Relaxed structures from a DFT study of interstitial H in amorphous In-Zn oxide (In:Zn = 2:1)

They can include metastable forms and reference structures, such as a clean host or a free molecule. Learned potentials proposed many of the starting structures, and made any amorphous part.

A periodic cell (HIn48O96Zn24, charge +1), relaxed in r2SCAN:
169
Lattice="13.0218 0 0 0 13.0218 0 0 0 13.0218" pbc="T T T"
O 3.703 4.82 0.249
In 0.028 7.633 0.194
O 2.671 1.115 0.345
O 2.212 7.725 0.375
O 10.926 8.077 0.515
O 5.104 2.013 0.586
O 2.496 11.01 0.575
Zn 12.871 4.678 0.717
Zn 10.243 6.233 0.693
Zn 7.186 8.787 0.942
Zn 3.257 9.326 0.876
O 0.337 12.882 0.935
In 6.986 2.703 0.963
O 10.891 4.241 1.041
In 5.749 5.886 1.007
O 6.527 12.316 1.119
In 3.245 2.991 1.155
O 1.01 3.27 1.209
O 5.185 9.454 1.249
O 7.566 6.954 1.44
O 10.169 0.096 1.503
O 11.537 10.453 1.486
In 8.504 11.792 1.477
O 0.325 6.344 1.836
In 2.377 12.611 1.853
O 8.493 9.809 2.124
In 2.365 6.857 2.329
In 10.517 8.875 2.42
In 12.1 12.17 2.409
O 6.172 4.295 2.493
O 4.438 6.676 2.611
O 10.435 6.436 2.685
O 7.46 1.709 2.765
O 2.689 8.934 2.898
O 3.097 3.878 3.032
In 10.457 4.224 3.082
In 5.899 12.766 3.091
O 3.802 0.113 3.203
Zn 9.431 0.843 3.229
In 4.859 8.868 3.252
In 8.321 6.763 3.427
O 1.062 11.706 3.367
O 12.307 8.68 3.675
O 8.138 12.309 3.743
In 4.657 4.915 3.841
In 12.42 6.577 3.783
O 5.8 10.715 3.846
O 1.03 1.581 3.852
In 1.252 3.66 3.89
O 10.372 2.371 4.02
O 8.633 4.787 3.968
O 6.703 8.034 3.991
O 12.321 4.477 4.099
O 1.542 6.258 4.129
In 1.112 9.762 4.134
O 11.272 12.935 4.067
In 7.256 3.26 4.159
O 9.446 8.426 4.207
In 7.931 10.084 4.276
Zn 12.246 1.558 4.44
Zn 2.305 0.15 4.617
O 5.776 0.027 5.25
O 5.415 3.466 5.304
O 4.367 9.005 5.444
O 4.544 6.145 5.542
Zn 7.725 0.145 5.594
In 11.067 8.896 5.596
O 9.683 10.667 5.574
O 8.052 2.114 5.718
H 3.385 8.889 5.656
Zn 11.219 11.881 5.681
O 11.623 6.752 5.822
O 12.595 10.42 5.772
In 4.915 11.099 5.803
Zn 4.883 1.62 5.931
O 1.576 4.35 5.914
O 1.806 8.653 5.861
O 2.78 11.536 5.919
In 2.314 6.564 5.988
In 6.145 7.784 5.987
O 2.986 1.304 6.1
In 10.127 2.398 6.21
O 12.32 2.527 6.226
O 6.938 9.845 6.283
In 12.475 4.705 6.522
O 7.841 6.643 6.501
O 10.799 0.38 6.77
Zn 2.071 2.773 6.925
O 10.38 4.463 6.936
Zn 9.806 6.505 6.856
In 4.847 4.73 7.091
In 1.221 10.381 7.151
Zn 12.713 1.039 7.446
O 9.941 8.588 7.391
In 8.625 10.468 7.412
O 8.031 12.582 7.426
Zn 2.776 12.906 7.437
Zn 7.339 2.672 7.539
O 5.816 1.496 7.702
O 3.141 6.109 7.813
O 0.858 12.477 7.789
O 4.927 11.203 7.973
O 3.641 3.386 8.092
O 6.603 4.419 8.135
O 5.627 7.677 8.061
O 9.151 2.248 8.188
O 0.379 5.256 8.321
In 7.314 6.37 8.529
In 9.789 0.199 8.645
O 1.137 2.246 8.563
O 2.487 9.464 8.64
Zn 5.846 9.547 8.6
In 6.301 12.675 8.708
O 12.748 10.216 8.818
In 9.678 4.136 8.949
O 9.421 6.223 8.952
O 9.935 11.056 9.002
In 3.645 7.653 9.102
In 10.972 9.147 9.085
O 3.551 0.107 9.198
Zn 4.791 2.12 9.204
In 2.287 4.605 9.219
O 7.229 10.698 9.232
O 11.736 0.838 9.259
In 12.959 12.19 9.734
Zn 2.336 1.424 9.945
O 12.221 7.707 9.9
In 3.611 11.051 9.91
In 0.906 9 10.138
In 12.695 2.499 10.171
O 4.678 9.131 10.221
O 11.26 4.045 10.281
O 3.98 5.389 10.342
In 12.671 5.716 10.254
O 6.184 0.974 10.411
O 2 7.237 10.455
O 9.01 0.166 10.629
O 8.446 3.612 10.577
O 7.29 6.924 10.552
O 1.617 11.087 10.631
O 1.031 4.059 10.806
Zn 9.343 7.147 10.785
In 8.476 10.8 10.836
Zn 7.86 1.768 10.947
O 3.839 2.419 10.895
O 9.805 9.034 10.893
O 0.875 0.853 11.051
Zn 7.582 5.182 11.438
Zn 6.067 8.272 11.361
Zn 4.684 4.043 11.62
O 4.634 11.793 11.634
O 11.882 11.809 11.615
In 4.592 0.77 12.033
In 3.2 6.465 12.011
O 9.405 5.697 12.1
O 0.055 9.382 12.137
O 11.598 2.004 12.166
In 10.096 3.613 12.163
O 7.081 9.726 12.207
In 10.343 0.285 12.337
O 12.467 5.902 12.31
In 10.996 9.954 12.471
In 0.793 11.355 12.523
O 6.391 4.332 12.635
O 5.062 7.187 12.566
O 9.372 11.347 12.62
O 8.652 2.093 12.811
In 0.586 1.68 12.975
Zn 5.662 10.927 13.007

A periodic cell (HIn48O96Zn24, charge +1), relaxed in HSE06:
169
Lattice="13.0218 0 0 0 13.0218 0 0 0 13.0218" pbc="T T T"
In 0.044 7.624 0.191
O 3.685 4.826 0.254
O 2.667 1.105 0.372
O 2.214 7.712 0.389
O 10.949 8.077 0.523
O 5.091 2.041 0.562
O 2.474 10.992 0.587
Zn 12.87 4.677 0.719
Zn 10.29 6.223 0.676
Zn 3.254 9.319 0.906
O 0.328 12.859 0.928
In 6.966 2.725 0.964
O 10.891 4.235 1.042
In 5.737 5.893 1.016
Zn 7.17 8.799 0.958
In 3.217 2.998 1.146
O 1.011 3.256 1.149
O 6.537 12.299 1.146
O 5.181 9.466 1.281
O 10.158 0.086 1.474
O 7.537 6.963 1.453
O 11.503 10.454 1.492
In 8.514 11.782 1.471
O 0.33 6.348 1.837
In 2.366 12.59 1.851
O 8.497 9.814 2.134
In 2.359 6.859 2.341
In 10.522 8.864 2.42
In 12.101 12.152 2.405
O 6.155 4.306 2.502
O 4.422 6.665 2.618
O 7.526 1.778 2.744
O 10.443 6.435 2.681
O 2.696 8.921 2.92
O 3.072 3.878 3.028
In 10.462 4.232 3.082
In 5.886 12.688 3.103
O 3.801 0.06 3.19
Zn 9.419 0.887 3.174
In 4.863 8.844 3.271
O 1.048 11.673 3.346
In 8.323 6.77 3.405
O 12.307 8.671 3.677
O 8.119 12.314 3.731
In 4.64 4.9 3.836
In 12.422 6.572 3.782
O 1.032 1.588 3.865
In 1.256 3.652 3.93
O 8.635 4.804 3.946
O 5.805 10.681 3.879
O 10.377 2.387 4.02
O 6.702 8.015 4.008
O 11.277 12.937 4.041
O 12.335 4.478 4.076
O 1.536 6.284 4.142
In 1.107 9.749 4.139
In 7.266 3.282 4.153
O 9.449 8.424 4.193
In 7.94 10.083 4.279
Zn 12.238 1.56 4.437
Zn 2.335 0.166 4.616
O 5.769 0.014 5.24
O 5.422 3.467 5.292
O 4.528 6.123 5.538
O 4.377 9 5.46
Zn 7.718 0.159 5.584
In 11.067 8.886 5.59
O 9.68 10.653 5.566
O 8.058 2.131 5.707
H 3.399 8.892 5.663
Zn 11.204 11.883 5.656
O 11.622 6.744 5.812
O 12.588 10.404 5.776
In 4.909 11.095 5.817
Zn 4.892 1.618 5.927
O 1.567 4.363 5.923
O 1.814 8.667 5.865
O 2.79 11.542 5.925
In 2.325 6.581 5.983
In 6.165 7.793 6
O 2.992 1.319 6.108
In 10.13 2.399 6.209
O 12.312 2.536 6.223
O 6.963 9.838 6.292
In 12.471 4.707 6.531
O 7.838 6.652 6.531
O 10.803 0.382 6.769
Zn 2.066 2.783 6.944
Zn 9.805 6.503 6.875
O 10.39 4.455 6.951
In 4.834 4.725 7.078
In 1.212 10.389 7.147
O 9.972 8.595 7.393
In 8.642 10.474 7.408
O 8.044 12.583 7.42
Zn 2.761 12.913 7.436
Zn 12.702 1.04 7.458
Zn 7.342 2.682 7.527
O 5.822 1.496 7.7
O 3.138 6.149 7.813
O 0.85 12.46 7.791
O 4.949 11.232 7.97
O 3.624 3.414 8.104
O 6.582 4.43 8.113
O 5.631 7.692 8.061
O 9.157 2.248 8.178
O 0.374 5.266 8.319
In 7.299 6.36 8.535
In 9.798 0.197 8.642
O 1.109 2.22 8.553
O 2.483 9.503 8.637
Zn 5.858 9.572 8.595
In 6.33 12.681 8.699
O 12.751 10.217 8.835
In 9.683 4.124 8.954
O 9.404 6.202 8.954
O 9.936 11.049 8.995
In 3.639 7.71 9.073
In 10.987 9.148 9.087
O 3.529 0.106 9.203
Zn 4.781 2.101 9.195
In 2.291 4.659 9.221
O 7.248 10.712 9.235
O 11.737 0.82 9.273
In 12.972 12.188 9.738
Zn 2.324 1.442 9.945
O 12.244 7.7 9.882
In 3.611 11.073 9.922
In 0.908 9.006 10.139
In 12.692 2.493 10.171
In 12.648 5.703 10.244
O 4.684 9.16 10.203
O 11.258 4.03 10.284
O 6.191 0.952 10.402
O 3.961 5.382 10.364
O 7.284 6.912 10.546
O 2.054 7.297 10.46
O 9.038 0.17 10.629
O 8.447 3.607 10.566
O 1.617 11.088 10.643
O 1.02 4.064 10.762
Zn 9.329 7.135 10.779
In 8.487 10.772 10.833
O 3.845 2.403 10.892
O 9.824 9.024 10.889
Zn 7.867 1.755 10.955
O 0.865 0.866 11.053
Zn 7.592 5.168 11.448
Zn 6.059 8.268 11.354
Zn 4.661 4.039 11.641
O 11.893 11.79 11.618
O 4.609 11.809 11.658
In 4.589 0.778 12.033
In 3.216 6.482 12.013
O 9.415 5.683 12.099
O 0.052 9.369 12.14
O 11.586 1.989 12.168
In 10.085 3.595 12.171
O 7.076 9.724 12.205
In 10.366 0.255 12.317
O 12.486 5.908 12.3
In 11 9.942 12.477
In 0.792 11.331 12.526
O 6.379 4.356 12.648
O 5.06 7.199 12.581
O 9.376 11.329 12.606
O 8.621 2.128 12.812
In 0.579 1.65 12.976
Zn 5.666 10.93 13.006

A periodic cell (HIn48O96Zn24, charge -1), relaxed in r2SCAN:
169
Lattice="13.0218 0 0 0 13.0218 0 0 0 13.0218" pbc="T T T"
Zn 5.642 10.885 0.01
O 3.709 4.756 0.208
In 13.02 7.609 0.294
O 2.709 1.111 0.384
O 2.188 7.691 0.459
O 10.888 8.04 0.54
O 5.196 1.937 0.645
O 2.468 10.97 0.614
Zn 12.829 4.648 0.844
Zn 10.16 6.205 0.776
In 7.086 2.712 0.896
O 0.333 12.867 0.932
Zn 7.168 8.764 1.003
Zn 3.238 9.296 0.969
O 10.862 4.22 1.091
In 5.732 5.834 1.051
O 6.515 12.297 1.121
In 3.304 2.969 1.182
O 1.014 3.239 1.248
O 5.173 9.444 1.326
O 10.218 0.066 1.474
O 7.553 6.913 1.468
O 11.526 10.409 1.5
In 8.508 11.803 1.53
O 0.32 6.32 1.946
In 2.315 12.6 1.866
O 8.483 9.802 2.145
In 2.346 6.829 2.431
In 12.067 12.15 2.399
O 8.268 2.335 2.52
O 6.059 4.214 2.489
In 10.501 8.831 2.46
O 4.43 6.661 2.646
O 10.398 6.413 2.733
O 3.043 3.936 3.006
O 2.663 8.931 2.97
In 10.335 4.189 3.137
In 5.769 12.628 3.06
Zn 9.549 0.949 3.163
In 4.837 8.825 3.341
O 3.708 12.939 3.281
O 0.985 11.683 3.363
In 8.31 6.741 3.489
O 12.283 8.669 3.694
O 8.11 12.363 3.668
O 1.037 1.479 3.834
In 1.23 3.566 3.898
In 4.625 4.894 3.891
In 12.489 6.576 3.916
O 5.758 10.704 3.947
O 6.738 8.066 4.003
O 11.232 12.934 4.045
O 10.52 2.389 4.125
In 7.181 3.142 4.13
O 12.329 4.488 4.098
O 8.544 4.794 4.085
O 9.436 8.422 4.244
In 1.059 9.795 4.192
O 1.654 6.381 4.325
In 7.89 10.084 4.298
O 6.151 1.16 4.374
Zn 12.278 1.511 4.501
Zn 2.234 0.034 4.671
O 5.352 3.553 5.383
Zn 7.631 0.294 5.492
O 4.696 6.18 5.544
O 4.309 8.79 5.492
In 11.043 8.902 5.625
O 9.571 10.675 5.561
Zn 11.073 11.91 5.665
Zn 4.876 1.6 5.779
O 8.138 2.23 5.775
O 12.43 10.509 5.817
O 1.555 4.15 5.883
O 11.581 6.757 5.87
In 2.766 7.232 5.892
In 4.718 10.823 5.944
In 6.194 7.769 6.029
O 1.345 8.712 5.95
O 2.604 11.43 5.97
H 5.374 12.504 6.014
O 3.02 1.19 6.106
In 10.165 2.435 6.264
O 12.344 2.475 6.288
O 6.894 9.789 6.34
In 12.584 4.688 6.523
O 7.862 6.612 6.566
O 10.764 0.385 6.801
Zn 2.093 2.665 6.921
Zn 9.818 6.479 6.88
O 10.473 4.462 7.008
In 4.788 4.759 7.103
In 1.068 10.377 7.222
O 7.929 12.592 7.315
O 9.899 8.599 7.405
In 8.557 10.479 7.411
Zn 12.693 1.004 7.498
Zn 7.319 2.702 7.529
Zn 2.762 12.833 7.468
O 5.783 1.49 7.599
O 3.101 6.177 7.711
O 0.835 12.468 7.878
O 3.617 3.384 8.116
O 5.625 7.625 8.138
O 6.524 4.394 8.209
O 4.797 11.015 8.153
O 9.125 2.251 8.258
O 0.337 5.197 8.393
In 9.735 0.19 8.626
O 1.159 2.211 8.594
In 7.301 6.32 8.578
In 6.166 12.631 8.574
O 2.396 9.363 8.694
Zn 5.843 9.448 8.762
O 12.677 10.225 8.91
In 9.727 4.136 8.984
O 9.411 6.217 8.994
O 9.876 11.056 8.98
In 10.91 9.142 9.101
O 3.574 0.079 9.206
Zn 4.819 2.132 9.158
In 2.244 4.609 9.156
In 3.605 7.561 9.18
O 7.183 10.715 9.241
O 11.698 0.839 9.306
In 12.935 12.204 9.809
O 12.14 7.681 9.941
Zn 2.376 1.417 9.96
In 3.574 10.987 9.975
In 12.719 2.499 10.183
In 0.846 8.952 10.173
O 6.187 0.954 10.319
O 11.284 4.047 10.346
O 3.937 5.444 10.312
In 12.718 5.718 10.336
O 4.6 9.033 10.338
O 1.885 7.15 10.523
O 8.984 0.103 10.605
O 8.451 3.633 10.581
O 7.291 6.916 10.602
O 1.588 11.05 10.68
Zn 7.874 1.761 10.828
O 1.079 4.026 10.825
Zn 9.355 7.139 10.814
In 8.429 10.832 10.847
O 3.898 2.408 10.9
O 9.758 9.048 10.915
O 0.904 0.842 11.067
Zn 6.04 8.211 11.438
Zn 7.604 5.178 11.46
Zn 4.683 4.076 11.563
O 4.622 11.781 11.673
O 11.854 11.786 11.658
In 4.675 0.768 12.023
O 9.421 5.685 12.133
In 3.133 6.43 12.065
O 11.628 1.985 12.182
In 10.126 3.593 12.19
O 0.012 9.332 12.18
O 7.051 9.691 12.239
In 10.305 0.295 12.326
O 12.538 5.864 12.391
In 10.943 9.93 12.503
O 6.39 4.312 12.622
O 5.013 7.129 12.622
In 0.757 11.289 12.57
O 9.326 11.343 12.644
O 8.701 2 12.672
In 0.611 1.677 12.984

A periodic cell (HIn48O96Zn24, charge -1), relaxed in HSE06:
169
Lattice="13.0218 0 0 0 13.0218 0 0 0 13.0218" pbc="T T T"
Zn 5.654 10.894 0.013
O 3.691 4.758 0.208
In 0.02 7.611 0.281
O 2.687 1.11 0.411
O 2.197 7.694 0.467
O 10.917 8.045 0.545
O 5.176 1.957 0.595
O 2.444 10.97 0.622
Zn 12.834 4.661 0.848
Zn 10.212 6.2 0.755
In 7.06 2.708 0.886
O 0.319 12.851 0.935
Zn 7.158 8.771 1.015
Zn 3.233 9.311 0.994
O 10.863 4.219 1.088
In 5.73 5.832 1.06
In 3.274 2.974 1.171
O 1.01 3.236 1.204
O 6.523 12.281 1.154
O 5.167 9.448 1.344
O 10.202 0.049 1.462
O 7.527 6.919 1.481
O 11.493 10.409 1.515
In 8.51 11.784 1.538
O 0.331 6.342 1.945
In 2.306 12.59 1.868
O 8.489 9.795 2.154
In 2.345 6.857 2.441
In 12.062 12.135 2.4
O 8.203 2.292 2.508
O 6.042 4.217 2.493
In 10.509 8.812 2.462
O 4.416 6.653 2.648
O 10.404 6.418 2.724
O 3.037 3.902 3.016
O 2.673 8.937 2.988
Zn 9.55 0.969 3.128
In 10.36 4.216 3.14
In 5.775 12.601 3.084
O 3.709 12.902 3.268
In 4.849 8.817 3.352
O 0.973 11.663 3.352
In 8.312 6.742 3.468
O 12.288 8.66 3.701
O 8.1 12.332 3.678
O 1.031 1.485 3.847
In 1.237 3.555 3.926
In 4.611 4.887 3.884
In 12.511 6.575 3.922
O 8.542 4.792 4.034
O 6.744 8.057 4.015
O 5.761 10.684 3.964
O 11.231 12.937 4.03
O 10.506 2.407 4.109
In 7.177 3.14 4.116
O 12.349 4.493 4.066
O 9.443 8.413 4.234
In 1.05 9.792 4.194
O 1.664 6.406 4.33
In 7.894 10.074 4.304
O 6.138 1.149 4.373
Zn 12.262 1.516 4.498
Zn 2.265 0.049 4.67
O 5.357 3.565 5.373
Zn 7.625 0.292 5.486
O 4.687 6.172 5.539
O 4.328 8.787 5.5
In 11.041 8.89 5.622
O 9.571 10.653 5.564
Zn 11.062 11.904 5.649
Zn 4.876 1.616 5.777
O 8.138 2.236 5.759
O 12.422 10.491 5.824
O 1.525 4.156 5.891
O 11.59 6.745 5.86
In 2.779 7.248 5.891
O 1.38 8.741 5.948
In 6.203 7.766 6.034
In 4.715 10.816 5.956
O 2.62 11.441 5.986
H 5.42 12.469 6.021
O 3.021 1.209 6.114
In 10.157 2.432 6.256
O 12.322 2.48 6.282
O 6.914 9.775 6.354
In 12.575 4.684 6.541
O 7.862 6.621 6.581
O 10.762 0.384 6.798
Zn 2.083 2.678 6.938
Zn 9.822 6.478 6.899
O 10.477 4.451 7.018
In 4.783 4.762 7.092
In 1.066 10.387 7.222
O 7.946 12.588 7.32
O 9.934 8.598 7.414
In 8.571 10.476 7.411
Zn 12.678 1.009 7.509
Zn 7.314 2.707 7.513
Zn 2.75 12.847 7.472
O 5.787 1.48 7.597
O 3.111 6.212 7.714
O 0.825 12.457 7.88
O 3.6 3.414 8.119
O 5.632 7.633 8.137
O 9.126 2.25 8.245
O 6.515 4.409 8.183
O 4.809 11.048 8.17
O 0.344 5.22 8.39
In 9.743 0.188 8.623
O 1.126 2.195 8.587
In 7.293 6.316 8.574
In 6.2 12.629 8.566
O 2.397 9.39 8.698
Zn 5.85 9.465 8.753
O 12.686 10.227 8.922
In 9.725 4.122 8.986
O 9.399 6.193 8.993
O 9.88 11.049 8.974
Zn 4.785 2.096 9.136
In 10.93 9.146 9.107
O 3.547 0.096 9.218
In 2.251 4.659 9.159
In 3.608 7.596 9.174
O 7.206 10.714 9.244
O 11.698 0.827 9.316
In 12.94 12.203 9.812
O 12.168 7.68 9.926
Zn 2.349 1.438 9.968
In 3.578 11.007 9.979
In 12.712 2.494 10.188
In 0.856 8.962 10.173
O 6.192 0.93 10.309
O 11.28 4.035 10.345
O 3.925 5.45 10.325
In 12.698 5.709 10.327
O 4.611 9.051 10.325
O 1.932 7.201 10.537
O 9.005 0.099 10.602
O 8.455 3.622 10.575
O 7.292 6.904 10.591
O 1.592 11.062 10.684
Zn 7.879 1.745 10.828
O 1.066 4.035 10.785
Zn 9.341 7.132 10.805
In 8.447 10.814 10.844
O 3.899 2.401 10.888
O 9.782 9.044 10.915
O 0.883 0.857 11.078
Zn 6.041 8.207 11.435
Zn 7.613 5.166 11.465
Zn 4.662 4.073 11.578
O 4.601 11.791 11.689
O 11.86 11.779 11.662
In 4.67 0.772 11.999
O 9.431 5.674 12.129
In 3.153 6.449 12.071
O 11.609 1.974 12.188
In 10.115 3.58 12.193
O 0.015 9.335 12.183
O 7.051 9.69 12.238
In 10.302 0.282 12.324
O 12.555 5.876 12.381
In 10.949 9.931 12.514
O 6.387 4.323 12.632
O 5.025 7.122 12.63
In 0.757 11.287 12.564
O 9.327 11.332 12.638
O 8.687 2.011 12.674
In 0.59 1.655 12.998

A periodic cell (In48O96Zn24), relaxed in r2SCAN:
168
Lattice="13.0218 0 0 0 13.0218 0 0 0 13.0218" pbc="T T T"
O 3.729 4.774 0.19
O 2.708 1.103 0.331
In 0.025 7.611 0.278
O 2.214 7.687 0.435
O 10.917 8.043 0.532
O 5.171 1.952 0.609
O 2.494 10.965 0.591
Zn 12.862 4.649 0.801
Zn 10.193 6.213 0.752
In 7.062 2.704 0.894
O 0.349 12.857 0.92
In 5.753 5.839 1.01
Zn 7.187 8.761 0.984
Zn 3.262 9.291 0.953
In 3.29 2.972 1.14
O 10.889 4.233 1.08
O 6.518 12.273 1.133
O 1.033 3.234 1.202
O 5.2 9.465 1.343
O 10.233 0.065 1.462
O 7.567 6.91 1.45
O 11.551 10.414 1.494
In 8.519 11.798 1.533
In 2.342 12.601 1.83
O 0.344 6.313 1.928
O 8.5 9.785 2.127
In 2.381 6.797 2.392
In 10.517 8.837 2.448
In 12.09 12.152 2.396
O 6.103 4.189 2.45
O 7.966 1.967 2.583
O 4.468 6.654 2.62
O 10.433 6.436 2.723
O 2.678 8.912 2.943
O 3.051 3.975 2.957
Zn 9.579 0.971 3.115
In 10.442 4.263 3.146
In 5.786 12.636 3.058
O 3.727 0.023 3.22
In 4.843 8.806 3.325
O 1.024 11.702 3.363
In 8.332 6.738 3.458
O 12.302 8.682 3.678
O 8.097 12.232 3.683
O 1.051 1.51 3.811
In 4.667 4.872 3.841
In 1.272 3.588 3.904
In 12.538 6.605 3.908
O 8.556 4.751 3.963
O 6.768 8.102 3.978
O 11.232 12.954 4.028
O 10.518 2.42 4.064
In 7.202 3.107 4.135
O 12.375 4.516 4.12
In 1.078 9.79 4.148
O 5.64 10.748 4.061
O 9.454 8.418 4.239
O 1.679 6.37 4.292
In 7.918 10.074 4.297
Zn 12.289 1.531 4.462
Zn 2.27 0.074 4.623
O 6.094 0.853 4.66
O 5.395 3.505 5.323
Zn 7.745 0.22 5.493
O 4.735 6.121 5.511
O 4.321 8.678 5.466
In 11.062 8.908 5.62
O 9.603 10.67 5.577
Zn 11.102 11.913 5.647
O 8.17 2.192 5.746
Zn 4.839 1.639 5.841
O 12.461 10.514 5.786
O 1.592 4.174 5.883
O 11.613 6.771 5.859
In 2.77 7.181 5.871
O 1.407 8.733 5.918
In 4.671 10.681 5.939
O 2.705 11.465 5.947
In 6.229 7.72 5.994
O 3.003 1.195 6.108
In 10.191 2.434 6.236
O 12.366 2.476 6.253
O 6.899 9.774 6.341
In 12.603 4.697 6.51
O 7.893 6.574 6.529
O 10.776 0.386 6.782
Zn 2.078 2.677 6.922
Zn 9.852 6.484 6.878
O 10.493 4.459 6.981
In 4.816 4.734 7.072
In 1.088 10.381 7.193
O 7.961 12.573 7.33
O 9.914 8.594 7.405
In 8.582 10.467 7.414
Zn 12.707 0.997 7.469
Zn 7.341 2.659 7.502
Zn 2.78 12.844 7.473
O 5.791 1.453 7.614
O 3.142 6.176 7.693
O 0.857 12.454 7.839
O 4.885 11.113 7.988
O 3.639 3.376 8.091
O 5.665 7.628 8.099
O 9.146 2.243 8.229
O 6.549 4.363 8.172
O 0.371 5.203 8.37
In 9.765 0.189 8.625
O 1.169 2.183 8.575
In 7.321 6.296 8.551
O 2.457 9.415 8.655
Zn 5.88 9.479 8.662
In 6.249 12.656 8.654
O 12.703 10.221 8.882
In 9.744 4.124 8.961
O 9.429 6.206 8.972
O 9.887 11.048 8.993
In 2.28 4.627 9.142
In 3.652 7.58 9.141
In 10.937 9.138 9.099
O 3.583 0.045 9.218
Zn 4.852 2.159 9.161
O 11.723 0.831 9.281
O 7.184 10.734 9.256
In 12.96 12.199 9.789
Zn 2.391 1.412 9.948
O 12.185 7.681 9.911
In 3.594 10.992 9.942
In 0.88 8.963 10.149
In 12.737 2.496 10.161
O 6.204 0.986 10.345
O 11.303 4.043 10.322
O 3.974 5.444 10.29
In 12.726 5.712 10.306
O 4.665 9.083 10.251
O 1.954 7.19 10.478
O 8.996 0.119 10.604
O 8.478 3.629 10.567
O 7.305 6.906 10.57
O 1.607 11.044 10.664
O 1.1 4.032 10.793
Zn 9.364 7.132 10.792
Zn 7.897 1.774 10.859
O 3.896 2.412 10.873
O 9.78 9.035 10.909
In 8.452 10.813 10.851
O 0.909 0.835 11.041
Zn 7.625 5.173 11.443
Zn 6.067 8.223 11.39
Zn 4.697 4.069 11.549
O 4.654 11.776 11.638
O 11.871 11.782 11.64
In 4.647 0.762 12.011
In 3.165 6.442 12.033
O 9.44 5.687 12.117
O 11.633 1.982 12.163
In 10.146 3.601 12.177
O 0.033 9.328 12.16
O 7.066 9.688 12.226
In 10.326 0.285 12.316
O 12.563 5.872 12.362
In 10.967 9.93 12.495
O 6.402 4.314 12.597
O 5.034 7.167 12.598
In 0.775 11.282 12.554
O 9.345 11.341 12.642
O 8.713 2.037 12.708
In 0.61 1.661 12.961
Zn 5.659 10.888 13.014
